Relaxed point defects in MoSc3N4 (I-43m)

Each is one defect in a periodic cell, named by the atoms that it adds and removes. Nearby atoms may have rearranged, and its site needn't be the most stable one. Unless it was free, the lattice is the bulk crystal's, which may come from another functional.

One Sc vacancy (Mo16N64Sc47, charge -3), loosely relaxed in r2SCAN:
127
Lattice="-8.8646 -8.8646 0 -8.8646 0 -8.8646 0 -8.8646 -8.8646" pbc="T T T"
Mo -9.846 -9.845 -16.753
Mo -16.746 -16.744 -16.744
Sc -12.247 -12.245 -16.6
Sc -14.424 -16.553 -14.485
Sc -16.555 -14.422 -14.487
N -14.419 -14.416 -14.442
N -12.153 -12.151 -14.442
Sc -9.964 -12.18 -14.425
Sc -12.182 -9.961 -14.425
N -9.957 -9.954 -14.442
Sc -7.734 -9.983 -14.4
N -7.772 -7.77 -14.448
Sc -9.985 -7.732 -14.402
Mo -12.344 -14.276 -14.295
Mo -14.279 -12.34 -14.298
Mo -14.273 -14.27 -12.307
Mo -12.309 -12.308 -12.324
Sc -12.189 -16.619 -12.186
N -12.143 -14.437 -12.165
Sc -9.956 -14.414 -12.171
Sc -16.621 -12.188 -12.186
N -10.005 -12.204 -12.206
Sc -7.74 -12.192 -12.168
N -14.44 -12.141 -12.165
Sc -14.416 -9.954 -12.171
N -12.206 -10.002 -12.205
Sc -9.985 -9.982 -12.19
Sc -5.551 -9.972 -12.183
N -9.957 -7.772 -12.15
Sc -12.194 -7.738 -12.168
Sc -7.735 -7.733 -12.207
N -5.523 -7.715 -12.218
Sc -9.974 -5.548 -12.183
N -7.719 -5.522 -12.217
N -7.774 -9.955 -12.15
Sc -12.176 -14.41 -9.983
N -9.963 -14.447 -9.964
Sc -14.412 -12.174 -9.984
N -12.201 -12.198 -10.017
Sc -9.967 -12.203 -9.972
N -14.45 -9.959 -9.963
Sc -12.206 -9.963 -9.971
N -10.013 -10.009 -10.007
N -5.586 -9.956 -9.959
Sc -3.346 -9.995 -9.973
N -3.289 -7.769 -9.963
N -7.722 -7.719 -10.02
Sc -5.537 -7.743 -9.995
N -9.96 -5.584 -9.959
Sc -7.747 -5.534 -9.995
N -5.531 -5.527 -10.001
Sc -9.997 -3.343 -9.973
N -7.771 -3.286 -9.962
Sc -7.695 -14.41 -9.912
N -7.761 -12.159 -9.942
Sc -5.546 -12.235 -9.905
N -12.162 -7.757 -9.942
Sc -14.413 -7.69 -9.912
Sc -12.239 -5.543 -9.905
Mo -9.848 -16.749 -9.838
Mo -16.753 -9.845 -9.836
Mo -7.886 -9.84 -9.829
Mo -9.843 -7.881 -9.832
Mo -9.845 -9.843 -7.887
Mo -7.887 -7.884 -7.888
N -7.874 -14.477 -7.776
Sc -12.177 -12.173 -7.766
N -9.952 -12.141 -7.775
N -12.146 -9.95 -7.774
N -3.278 -9.945 -7.774
N -14.48 -7.871 -7.776
N -5.586 -7.763 -7.784
Sc -3.334 -7.748 -7.752
N -7.766 -5.583 -7.784
Sc -5.551 -5.547 -7.771
N -9.947 -3.273 -7.776
Sc -7.751 -3.332 -7.751
Sc -9.989 -14.404 -7.743
Sc -7.668 -12.277 -7.729
N -5.52 -12.103 -7.7
Sc -14.407 -9.986 -7.741
N -7.731 -10.026 -7.718
Sc -5.545 -9.976 -7.744
Sc -12.282 -7.663 -7.729
N -10.03 -7.728 -7.719
N -1.16 -7.716 -7.714
N -12.106 -5.517 -7.701
Sc -9.979 -5.542 -7.745
N -3.355 -5.518 -7.734
N -5.52 -3.352 -7.733
N -7.718 -1.157 -7.713
Sc -9.959 -12.187 -5.567
Sc -12.19 -9.956 -5.568
N -9.958 -9.954 -5.578
N -7.776 -7.772 -5.581
Sc -5.554 -7.759 -5.558
Sc -7.762 -5.551 -5.559
N -5.587 -5.585 -5.603
N -3.284 -3.283 -5.588
N -7.709 -12.21 -5.527
Sc -7.743 -9.981 -5.543
N -5.53 -9.99 -5.52
N -12.213 -7.707 -5.527
Sc -9.985 -7.741 -5.546
N -3.342 -7.712 -5.526
N -9.992 -5.527 -5.52
N -1.158 -5.523 -5.521
N -7.713 -3.339 -5.526
N -5.526 -1.157 -5.52
Mo -3.459 -5.41 -5.421
Mo -5.411 -3.456 -5.421
Mo -5.408 -5.407 -3.469
Mo -3.453 -3.451 -3.468
Sc -9.988 -9.984 -3.329
N -7.779 -9.952 -3.286
N -9.953 -7.776 -3.286
Sc -7.738 -7.736 -3.318
N -5.524 -7.718 -3.349
N -3.29 -5.565 -3.279
N -7.721 -5.522 -3.348
N -5.568 -3.288 -3.279
N -1.146 -3.341 -3.345
N -3.343 -1.143 -3.344
N -5.524 -5.519 -1.334
N -7.722 -7.72 -1.135
N -3.346 -3.343 -1.139
N -1.153 -1.15 -1.144

One Mo vacancy (Mo15N64Sc48, charge -2, atomic moments summing to 1.8 μB), loosely relaxed in r2SCAN:
127
Lattice="-8.8646 -8.8646 0 -8.8646 0 -8.8646 0 -8.8646 -8.8646" pbc="T T T"
Mo -9.867 -9.868 -16.761
Sc -14.445 -14.446 -16.623
Sc -12.186 -12.187 -16.626
Sc -7.76 -9.922 -14.464
Sc -9.919 -7.762 -14.463
Sc -14.443 -16.626 -14.449
Sc -16.624 -14.443 -14.448
N -14.438 -14.439 -14.441
Sc -9.956 -12.171 -14.421
N -12.146 -12.148 -14.445
Sc -12.17 -9.957 -14.421
N -9.956 -9.957 -14.447
Mo -12.317 -14.274 -14.272
Mo -14.273 -12.317 -14.273
N -7.761 -7.761 -14.283
Mo -14.277 -14.279 -12.318
Mo -12.313 -12.315 -12.321
Sc -12.185 -16.624 -12.187
Sc -9.958 -14.418 -12.174
Sc -16.622 -12.185 -12.186
N -10.014 -12.208 -12.21
Sc -7.758 -12.173 -12.177
Sc -14.416 -9.96 -12.175
N -12.207 -10.016 -12.209
Sc -9.974 -9.975 -12.196
Sc -5.564 -9.962 -12.192
Sc -12.171 -7.761 -12.175
Sc -7.743 -7.744 -12.186
N -5.506 -7.711 -12.197
Sc -9.961 -5.565 -12.191
N -7.711 -5.508 -12.196
N -12.147 -14.441 -12.147
N -14.439 -12.149 -12.147
N -7.777 -9.961 -12.136
N -9.96 -7.779 -12.137
Sc -12.171 -14.417 -9.959
N -9.956 -14.449 -9.957
Sc -14.415 -12.173 -9.959
N -12.202 -12.203 -10.015
Sc -9.973 -12.194 -9.98
Sc -5.564 -12.189 -9.963
N -7.772 -12.136 -9.965
N -14.449 -9.958 -9.958
Sc -12.196 -9.974 -9.979
N -10.009 -10.009 -10.013
N -5.581 -9.957 -9.959
Sc -3.34 -9.987 -9.99
N -12.137 -7.773 -9.965
N -3.295 -7.772 -9.958
N -7.712 -7.712 -9.995
Sc -5.532 -7.743 -9.989
Sc -12.188 -5.565 -9.962
N -9.957 -5.582 -9.959
Sc -7.742 -5.531 -9.988
N -5.519 -5.521 -10.007
Sc -9.987 -3.342 -9.99
N -7.771 -3.301 -9.959
Mo -9.857 -16.76 -9.858
Sc -7.76 -14.453 -9.926
Mo -16.761 -9.863 -9.863
Sc -14.456 -7.761 -9.926
Mo -7.886 -9.837 -9.841
Mo -9.836 -7.886 -9.841
Mo -9.844 -9.846 -7.888
Mo -7.876 -7.877 -7.883
Sc -9.921 -14.454 -7.765
N -7.763 -14.28 -7.765
Sc -12.17 -12.17 -7.763
N -9.962 -12.138 -7.78
N -12.139 -9.963 -7.778
N -3.293 -9.954 -7.777
Sc -14.458 -9.923 -7.763
N -14.281 -7.764 -7.766
N -5.572 -7.766 -7.771
N -1.147 -7.797 -7.797
Sc -3.342 -7.748 -7.75
N -7.765 -5.576 -7.77
Sc -5.546 -5.546 -7.761
N -9.953 -3.293 -7.779
Sc -7.747 -3.34 -7.752
N -7.793 -1.151 -7.788
Sc -7.745 -12.182 -7.748
N -5.507 -12.192 -7.716
N -7.715 -9.989 -7.714
Sc -5.538 -9.987 -7.745
Sc -12.182 -7.747 -7.749
N -9.989 -7.716 -7.714
N -12.191 -5.508 -7.716
Sc -9.985 -5.539 -7.746
N -3.329 -5.527 -7.718
N -5.525 -3.332 -7.718
Sc -9.958 -12.187 -5.567
Sc -12.187 -9.959 -5.568
N -9.958 -9.958 -5.581
N -7.765 -7.766 -5.577
Sc -5.546 -7.763 -5.55
N -5.578 -5.579 -5.581
Sc -7.761 -5.547 -5.551
N -3.285 -3.286 -5.584
N -7.712 -12.19 -5.511
Sc -7.743 -9.985 -5.536
N -5.521 -10.009 -5.522
N -12.189 -7.712 -5.511
Sc -9.984 -7.745 -5.537
N -3.326 -7.715 -5.531
N -10.008 -5.522 -5.522
N -1.146 -5.537 -5.538
N -7.714 -3.328 -5.531
N -5.535 -1.148 -5.537
Mo -3.454 -5.414 -5.415
Mo -5.414 -3.453 -5.416
Mo -5.421 -5.424 -3.452
Mo -3.455 -3.457 -3.463
N -1.154 -3.349 -3.35
Sc -9.987 -9.988 -3.341
N -7.776 -9.955 -3.305
N -9.953 -7.778 -3.298
Sc -7.747 -7.748 -3.342
N -5.525 -7.716 -3.333
N -3.286 -5.579 -3.287
N -7.715 -5.526 -3.332
N -5.578 -3.288 -3.287
N -3.347 -1.154 -3.35
N -7.793 -7.787 -1.151
N -3.344 -3.345 -1.151
N -5.535 -5.535 -1.144
N -1.143 -1.144 -1.148

One Mo vacancy (Mo15N64Sc48, charge -4, atomic moments summing to 1.8 μB), loosely relaxed in r2SCAN:
127
Lattice="-8.8646 -8.8646 0 -8.8646 0 -8.8646 0 -8.8646 -8.8646" pbc="T T T"
Mo -9.916 -9.918 -16.751
Sc -14.438 -14.439 -16.619
Sc -12.164 -12.165 -16.628
Sc -14.45 -16.631 -14.454
Sc -16.63 -14.452 -14.454
Sc -7.769 -9.916 -14.5
Sc -9.914 -7.772 -14.5
N -14.442 -14.443 -14.437
Sc -9.948 -12.169 -14.424
N -12.146 -12.148 -14.443
N -9.967 -9.968 -14.449
Sc -12.167 -9.949 -14.424
Mo -12.326 -14.27 -14.264
Mo -14.269 -12.326 -14.266
N -7.752 -7.753 -14.275
Mo -14.279 -14.281 -12.316
Mo -12.314 -12.315 -12.319
Sc -12.18 -16.626 -12.181
Sc -9.956 -14.418 -12.173
Sc -16.624 -12.181 -12.182
N -10.012 -12.209 -12.208
Sc -7.758 -12.17 -12.179
Sc -14.416 -9.957 -12.174
N -12.207 -10.013 -12.207
Sc -9.97 -9.972 -12.205
Sc -5.569 -9.96 -12.194
Sc -12.168 -7.76 -12.178
Sc -7.745 -7.746 -12.186
N -5.507 -7.713 -12.196
Sc -9.958 -5.57 -12.193
N -7.713 -5.508 -12.194
N -12.148 -14.442 -12.143
N -14.442 -12.15 -12.143
N -7.777 -9.961 -12.136
N -9.959 -7.779 -12.137
N -9.959 -14.447 -9.962
Sc -14.42 -12.171 -9.951
N -12.204 -12.205 -10.009
Sc -9.97 -12.196 -9.973
Sc -5.564 -12.188 -9.956
N -7.772 -12.134 -9.964
N -14.446 -9.959 -9.961
Sc -12.196 -9.971 -9.973
N -10.009 -10.009 -10.017
N -5.582 -9.958 -9.96
Sc -3.337 -9.992 -9.989
N -12.134 -7.772 -9.964
N -3.31 -7.773 -9.959
N -7.711 -7.712 -9.995
Sc -5.531 -7.746 -9.978
Sc -12.186 -5.564 -9.955
N -9.958 -5.584 -9.96
Sc -7.745 -5.531 -9.977
N -5.52 -5.52 -10.004
Sc -9.991 -3.338 -9.988
N -7.773 -3.31 -9.959
Mo -9.855 -16.768 -9.874
Sc -7.756 -14.471 -9.924
Sc -12.17 -14.421 -9.95
Mo -16.769 -9.854 -9.87
Sc -14.468 -7.757 -9.923
Mo -7.886 -9.837 -9.838
Mo -9.837 -7.886 -9.838
Mo -9.84 -9.841 -7.892
Mo -7.875 -7.875 -7.883
Sc -9.921 -14.477 -7.764
N -7.756 -14.279 -7.76
Sc -12.174 -12.175 -7.759
N -9.963 -12.134 -7.78
N -12.135 -9.964 -7.778
N -3.338 -9.955 -7.769
Sc -14.474 -9.923 -7.762
N -14.279 -7.757 -7.761
N -5.587 -7.761 -7.772
Sc -3.298 -7.783 -7.761
N -1.121 -7.759 -7.781
N -7.759 -5.588 -7.772
Sc -5.549 -5.55 -7.756
N -9.953 -3.338 -7.77
Sc -7.781 -3.3 -7.76
N -7.756 -1.123 -7.781
Sc -7.739 -12.182 -7.746
N -5.514 -12.201 -7.713
N -7.714 -9.989 -7.713
Sc -5.521 -9.988 -7.74
Sc -12.182 -7.74 -7.746
N -9.989 -7.715 -7.714
N -12.199 -5.515 -7.713
Sc -9.986 -5.522 -7.74
N -3.335 -5.524 -7.714
N -5.522 -3.337 -7.713
Sc -9.956 -12.19 -5.571
Sc -12.189 -9.957 -5.571
N -9.957 -9.958 -5.583
N -7.762 -7.763 -5.586
Sc -5.541 -7.76 -5.558
N -5.578 -5.579 -5.582
Sc -7.758 -5.542 -5.558
N -3.284 -3.286 -5.584
N -7.713 -12.192 -5.51
Sc -7.742 -9.981 -5.538
N -5.522 -10.011 -5.516
N -12.191 -7.713 -5.509
Sc -9.981 -7.743 -5.539
N -3.326 -7.713 -5.531
N -10.009 -5.523 -5.516
N -1.146 -5.532 -5.535
N -7.713 -3.327 -5.531
N -5.531 -1.148 -5.534
Mo -3.445 -5.422 -5.419
Mo -5.42 -3.445 -5.42
Mo -5.418 -5.421 -3.458
Mo -3.457 -3.458 -3.469
N -1.154 -3.35 -3.351
N -3.348 -1.155 -3.35
Sc -9.985 -9.986 -3.335
N -7.774 -9.953 -3.319
N -9.951 -7.776 -3.319
Sc -7.753 -7.754 -3.328
N -5.52 -7.713 -3.338
N -3.284 -5.58 -3.285
N -7.713 -5.522 -3.337
N -5.579 -3.286 -3.285
N -7.754 -7.757 -1.156
N -3.345 -3.345 -1.154
N -1.158 -1.158 -1.156
N -5.529 -5.53 -1.147

One Mo vacancy (Mo15N64Sc48, charge -6), relaxed in r2SCAN:
127
Lattice="-8.8646 -8.8646 0 -8.8646 0 -8.8646 0 -8.8646 -8.8646" pbc="T T T"
Mo -9.9 -9.902 -16.751
Sc -14.448 -14.447 -16.629
Sc -12.161 -12.162 -16.629
Sc -14.453 -16.632 -14.457
Sc -16.633 -14.456 -14.459
Sc -7.763 -9.925 -14.506
Sc -9.922 -7.765 -14.506
N -14.445 -14.444 -14.446
Sc -9.945 -12.167 -14.425
N -12.146 -12.147 -14.448
N -9.966 -9.967 -14.446
Sc -12.166 -9.944 -14.425
Mo -12.333 -14.269 -14.272
Mo -14.268 -12.332 -14.274
N -7.752 -7.754 -14.271
Mo -14.277 -14.28 -12.333
Mo -12.31 -12.312 -12.322
Sc -12.165 -16.625 -12.163
N -12.149 -14.441 -12.151
Sc -9.952 -14.422 -12.171
Sc -16.623 -12.165 -12.164
N -14.44 -12.152 -12.152
N -10.008 -12.207 -12.207
Sc -7.759 -12.175 -12.177
Sc -14.42 -9.953 -12.171
N -12.206 -10.009 -12.207
Sc -9.966 -9.967 -12.203
Sc -5.571 -9.957 -12.192
Sc -12.174 -7.759 -12.176
Sc -7.74 -7.741 -12.184
N -5.512 -7.715 -12.201
Sc -9.955 -5.572 -12.192
N -7.714 -5.513 -12.2
N -7.776 -9.96 -12.127
N -9.96 -7.778 -12.128
N -9.966 -14.446 -9.971
Sc -14.421 -12.17 -9.952
N -12.204 -12.205 -10.011
Sc -9.969 -12.199 -9.97
Sc -5.57 -12.189 -9.958
N -7.774 -12.128 -9.961
N -14.444 -9.968 -9.97
Sc -12.199 -9.97 -9.97
N -10.01 -10.01 -10.015
N -5.583 -9.957 -9.958
Sc -3.331 -9.991 -9.991
N -12.127 -7.775 -9.962
N -3.334 -7.77 -9.961
N -7.707 -7.707 -9.999
Sc -5.517 -7.739 -9.976
Sc -12.188 -5.57 -9.958
N -9.956 -5.584 -9.958
Sc -7.739 -5.517 -9.974
N -5.518 -5.519 -10.014
Sc -9.989 -3.332 -9.99
N -7.77 -3.335 -9.961
Mo -9.892 -16.752 -9.898
Sc -7.76 -14.493 -9.928
Sc -12.168 -14.422 -9.95
Mo -16.752 -9.894 -9.897
Sc -14.492 -7.761 -9.926
Mo -7.887 -9.833 -9.831
Mo -9.83 -7.887 -9.83
Mo -9.829 -9.832 -7.891
Mo -7.88 -7.882 -7.892
Sc -9.921 -14.493 -7.77
N -7.753 -14.274 -7.752
Sc -12.173 -12.174 -7.761
N -9.962 -12.128 -7.778
N -12.128 -9.963 -7.778
N -3.334 -9.955 -7.771
Sc -14.489 -9.921 -7.768
N -14.274 -7.754 -7.753
N -5.603 -7.763 -7.769
Sc -3.276 -7.782 -7.784
N -1.1 -7.745 -7.752
N -7.761 -5.605 -7.77
Sc -5.552 -5.555 -7.761
N -9.953 -3.335 -7.771
Sc -7.779 -3.28 -7.783
N -7.743 -1.105 -7.752
Sc -7.74 -12.18 -7.747
N -5.513 -12.198 -7.718
N -7.709 -9.988 -7.704
Sc -5.52 -9.98 -7.74
Sc -12.179 -7.741 -7.746
N -9.987 -7.712 -7.705
N -12.197 -5.514 -7.718
Sc -9.979 -5.522 -7.74
N -3.337 -5.523 -7.714
N -5.521 -3.338 -7.712
Sc -9.954 -12.188 -5.572
Sc -12.188 -9.954 -5.572
N -9.958 -9.957 -5.584
N -7.765 -7.767 -5.604
Sc -5.553 -7.758 -5.556
Sc -7.757 -5.555 -5.556
N -5.583 -5.583 -5.583
N -3.284 -3.285 -5.583
N -7.714 -12.198 -5.516
Sc -7.74 -9.978 -5.518
N -5.517 -10.012 -5.518
N -12.196 -7.715 -5.515
Sc -9.978 -7.74 -5.519
N -3.332 -7.716 -5.527
N -10.012 -5.518 -5.519
N -1.15 -5.525 -5.529
N -7.716 -3.334 -5.527
N -5.525 -1.151 -5.529
Mo -3.448 -5.424 -5.421
Mo -5.421 -3.45 -5.419
Mo -5.417 -5.418 -3.458
Mo -3.461 -3.461 -3.467
Sc -9.988 -9.989 -3.331
N -7.771 -9.955 -3.336
N -9.953 -7.773 -3.336
Sc -7.778 -7.778 -3.28
N -5.52 -7.711 -3.339
N -3.283 -5.581 -3.284
N -7.711 -5.522 -3.339
N -5.582 -3.284 -3.284
N -1.156 -3.349 -3.349
N -3.348 -1.156 -3.349
N -5.524 -5.526 -1.155
N -3.347 -3.347 -1.154
N -1.16 -1.16 -1.163
N -7.744 -7.746 -1.1

One Mo vacancy (Mo15N64Sc48, charge -1, atomic moments summing to 0.9 μB), loosely relaxed in r2SCAN:
127
Lattice="-8.8646 -8.8646 0 -8.8646 0 -8.8646 0 -8.8646 -8.8646" pbc="T T T"
Mo -9.905 -9.91 -16.772
Sc -14.443 -14.444 -16.621
Sc -12.19 -12.191 -16.624
N -9.959 -9.961 -14.458
Sc -7.761 -9.918 -14.462
Sc -9.917 -7.762 -14.464
Sc -14.442 -16.623 -14.449
Sc -16.621 -14.443 -14.449
N -14.437 -14.438 -14.439
Sc -9.96 -12.175 -14.419
N -12.147 -12.149 -14.442
Sc -12.173 -9.961 -14.419
Mo -12.316 -14.273 -14.271
Mo -14.273 -12.316 -14.271
N -7.763 -7.764 -14.288
Mo -14.277 -14.28 -12.315
Mo -12.313 -12.315 -12.319
Sc -12.189 -16.624 -12.192
Sc -9.961 -14.417 -12.169
Sc -16.623 -12.19 -12.193
N -10.015 -12.21 -12.21
Sc -7.758 -12.17 -12.179
Sc -14.415 -9.962 -12.17
N -12.208 -10.016 -12.208
Sc -9.976 -9.977 -12.199
Sc -5.565 -9.965 -12.195
Sc -12.169 -7.76 -12.177
Sc -7.743 -7.744 -12.187
N -5.503 -7.709 -12.194
Sc -9.964 -5.566 -12.194
N -7.709 -5.504 -12.193
N -12.147 -14.441 -12.146
N -14.44 -12.149 -12.145
N -7.779 -9.96 -12.142
N -9.959 -7.78 -12.142
N -9.949 -14.456 -9.95
Sc -12.167 -14.414 -9.96
Sc -14.412 -12.168 -9.96
N -12.201 -12.203 -10.014
Sc -9.975 -12.191 -9.981
Sc -5.565 -12.189 -9.965
N -7.773 -12.135 -9.966
N -14.454 -9.951 -9.95
Sc -12.191 -9.976 -9.981
N -10.007 -10.007 -10.015
N -5.583 -9.956 -9.96
Sc -3.356 -9.997 -9.994
N -12.135 -7.773 -9.967
N -3.257 -7.781 -9.958
N -7.71 -7.71 -9.994
Sc -5.532 -7.741 -9.991
Sc -12.188 -5.566 -9.965
N -9.955 -5.584 -9.96
Sc -7.741 -5.532 -9.99
N -5.518 -5.519 -10.007
Sc -9.997 -3.357 -9.994
N -7.781 -3.254 -9.959
Sc -7.756 -14.434 -9.925
Sc -14.435 -7.757 -9.925
Mo -9.832 -16.796 -9.834
Mo -16.795 -9.838 -9.831
Mo -7.885 -9.836 -9.841
Mo -9.835 -7.885 -9.843
Mo -9.844 -9.847 -7.888
Mo -7.872 -7.872 -7.88
Sc -9.919 -14.435 -7.763
N -7.762 -14.279 -7.767
Sc -12.17 -12.171 -7.763
N -9.961 -12.137 -7.78
N -12.137 -9.963 -7.778
N -3.304 -9.956 -7.777
Sc -14.433 -9.921 -7.762
N -14.279 -7.764 -7.768
N -5.564 -7.766 -7.773
N -1.135 -7.79 -7.831
N -7.764 -5.566 -7.773
Sc -5.542 -5.543 -7.762
N -9.954 -3.303 -7.779
N -7.789 -1.136 -7.83
Sc -7.742 -12.179 -7.746
N -5.509 -12.193 -7.715
N -7.715 -9.987 -7.715
Sc -5.537 -9.989 -7.742
Sc -12.179 -7.744 -7.747
N -9.987 -7.716 -7.715
Sc -3.345 -7.749 -7.743
N -12.191 -5.51 -7.716
Sc -9.988 -5.539 -7.743
N -3.329 -5.527 -7.719
Sc -7.747 -3.348 -7.742
N -5.526 -3.33 -7.719
Sc -9.959 -12.187 -5.566
Sc -12.186 -9.959 -5.566
N -9.957 -9.957 -5.58
N -7.765 -7.765 -5.569
Sc -5.542 -7.762 -5.552
N -5.578 -5.578 -5.582
Sc -7.761 -5.544 -5.552
N -3.285 -3.286 -5.584
N -7.711 -12.186 -5.508
Sc -7.744 -9.987 -5.539
N -5.526 -10.009 -5.518
N -12.185 -7.711 -5.508
Sc -9.987 -7.745 -5.541
N -3.321 -7.715 -5.536
N -10.007 -5.527 -5.518
N -1.145 -5.539 -5.541
N -7.714 -3.321 -5.536
N -5.538 -1.146 -5.54
Mo -3.453 -5.413 -5.417
Mo -5.414 -3.451 -5.419
Mo -5.423 -5.425 -3.452
Mo -3.457 -3.458 -3.465
Sc -7.736 -7.737 -3.36
N -1.154 -3.352 -3.351
N -3.351 -1.155 -3.35
Sc -9.992 -9.992 -3.345
N -7.785 -9.954 -3.266
N -9.952 -7.787 -3.264
N -5.527 -7.717 -3.331
N -3.287 -5.579 -3.289
N -7.716 -5.527 -3.33
N -5.578 -3.289 -3.289
N -7.796 -7.796 -1.158
N -3.348 -3.348 -1.153
N -5.537 -5.538 -1.143
N -1.163 -1.164 -1.146

One Mo vacancy (Mo15N64Sc48, charge -3, atomic moments summing to 0.9 μB), loosely relaxed in r2SCAN:
127
Lattice="-8.8646 -8.8646 0 -8.8646 0 -8.8646 0 -8.8646 -8.8646" pbc="T T T"
Mo -9.877 -9.88 -16.765
Sc -14.446 -14.447 -16.623
Sc -12.183 -12.184 -16.63
Sc -14.448 -16.621 -14.45
Sc -16.621 -14.448 -14.451
Sc -7.759 -9.923 -14.475
Sc -9.921 -7.762 -14.476
N -14.436 -14.437 -14.442
Sc -9.954 -12.172 -14.422
N -12.145 -12.147 -14.447
Sc -12.171 -9.956 -14.422
N -9.959 -9.96 -14.447
Mo -12.318 -14.272 -14.27
Mo -14.271 -12.317 -14.273
N -7.759 -7.759 -14.274
Mo -14.276 -14.279 -12.322
Mo -12.313 -12.314 -12.325
Sc -12.181 -16.623 -12.182
Sc -9.958 -14.421 -12.173
Sc -16.621 -12.182 -12.182
N -10.012 -12.208 -12.209
Sc -7.756 -12.174 -12.175
Sc -14.42 -9.96 -12.173
N -12.207 -10.014 -12.208
Sc -9.971 -9.972 -12.198
Sc -5.566 -9.964 -12.19
Sc -12.172 -7.758 -12.174
Sc -7.745 -7.746 -12.181
N -5.508 -7.713 -12.197
Sc -9.962 -5.567 -12.19
N -7.713 -5.509 -12.196
N -12.147 -14.44 -12.146
N -14.439 -12.149 -12.147
N -7.777 -9.962 -12.13
N -9.961 -7.778 -12.131
Sc -12.171 -14.42 -9.957
N -9.959 -14.446 -9.958
Sc -14.418 -12.172 -9.959
N -12.203 -12.205 -10.017
Sc -9.972 -12.196 -9.976
Sc -5.566 -12.188 -9.964
N -7.773 -12.13 -9.963
N -14.446 -9.959 -9.957
Sc -12.196 -9.974 -9.976
N -10.008 -10.008 -10.014
N -5.584 -9.956 -9.958
Sc -3.339 -9.992 -9.992
N -12.13 -7.774 -9.964
N -3.31 -7.772 -9.957
N -7.708 -7.709 -9.997
Sc -5.527 -7.742 -9.983
Sc -12.187 -5.568 -9.962
N -9.956 -5.585 -9.958
Sc -7.742 -5.528 -9.983
N -5.519 -5.519 -10.009
Sc -9.99 -3.339 -9.992
N -7.772 -3.311 -9.957
Mo -9.869 -16.763 -9.867
Sc -7.756 -14.466 -9.927
Mo -16.765 -9.868 -9.863
Sc -14.464 -7.757 -9.926
Mo -7.886 -9.832 -9.834
Mo -9.83 -7.885 -9.836
Mo -9.837 -9.84 -7.891
Mo -7.879 -7.88 -7.888
Sc -9.92 -14.467 -7.761
N -7.759 -14.272 -7.761
Sc -12.171 -12.172 -7.765
N -9.961 -12.133 -7.779
N -12.133 -9.962 -7.777
N -3.311 -9.956 -7.775
Sc -14.465 -9.922 -7.76
N -14.272 -7.76 -7.761
N -5.586 -7.768 -7.77
Sc -3.328 -7.755 -7.755
N -1.151 -7.765 -7.764
N -7.766 -5.588 -7.771
Sc -5.55 -5.552 -7.762
N -9.955 -3.312 -7.776
Sc -7.755 -3.33 -7.755
N -7.762 -1.152 -7.762
Sc -7.745 -12.177 -7.748
N -5.509 -12.193 -7.718
N -7.711 -9.99 -7.71
Sc -5.533 -9.983 -7.744
Sc -12.176 -7.745 -7.749
N -9.99 -7.713 -7.712
N -12.191 -5.51 -7.716
Sc -9.981 -5.535 -7.745
N -3.335 -5.525 -7.717
N -5.524 -3.337 -7.719
Sc -9.958 -12.187 -5.568
Sc -12.185 -9.959 -5.567
N -9.958 -9.959 -5.586
N -7.766 -7.767 -5.593
Sc -5.553 -7.76 -5.554
Sc -7.759 -5.554 -5.555
N -5.578 -5.579 -5.584
N -3.284 -3.286 -5.586
N -7.713 -12.191 -5.511
Sc -7.743 -9.981 -5.534
N -5.521 -10.008 -5.52
N -12.191 -7.714 -5.511
Sc -9.981 -7.745 -5.536
N -3.334 -7.715 -5.527
N -10.007 -5.522 -5.521
N -1.145 -5.533 -5.532
N -7.715 -3.334 -5.527
N -5.531 -1.146 -5.532
Mo -3.452 -5.415 -5.415
Mo -5.414 -3.451 -5.418
Mo -5.421 -5.424 -3.457
Mo -3.454 -3.456 -3.468
N -1.152 -3.35 -3.35
Sc -9.986 -9.986 -3.341
N -7.775 -9.956 -3.317
N -9.954 -7.777 -3.317
Sc -7.755 -7.756 -3.336
N -5.524 -7.717 -3.337
N -3.286 -5.579 -3.287
N -7.716 -5.526 -3.337
N -5.577 -3.288 -3.288
N -3.348 -1.153 -3.349
N -7.76 -7.762 -1.158
N -3.347 -3.348 -1.155
N -1.156 -1.155 -1.161
N -5.53 -5.53 -1.148
